Relaxed crystal structures

NiCu (P4/mmm), relaxed in r2SCAN:
{"group": "P4/mmm", "cell": {"a": 2.484, "c": 3.531}, "sites": [["Ni", "1a", 0, 0, 0], ["Cu", "1d", 0.5, 0.5, 0.5]]}

NiPd (P4/mmm), relaxed in PBE:
{"group": "P4/mmm", "cell": {"a": 2.711, "c": 3.607}, "sites": [["Ni", "1a", 0, 0, 0], ["Pd", "1d", 0.5, 0.5, 0.5]]}
